Relaxed crystal structures

BiGaO3 (R-3), relaxed in r2SCAN+rVV10:
{"group": "R-3", "cell": {"a": 5.131, "c": 19.094}, "sites": [["Bi", "6c", 0, 0, 0.392], ["Ga", "6c", 0, 0, 0.1661], ["O", "18f", 0.3325, 0.0265, 0.2236]]}
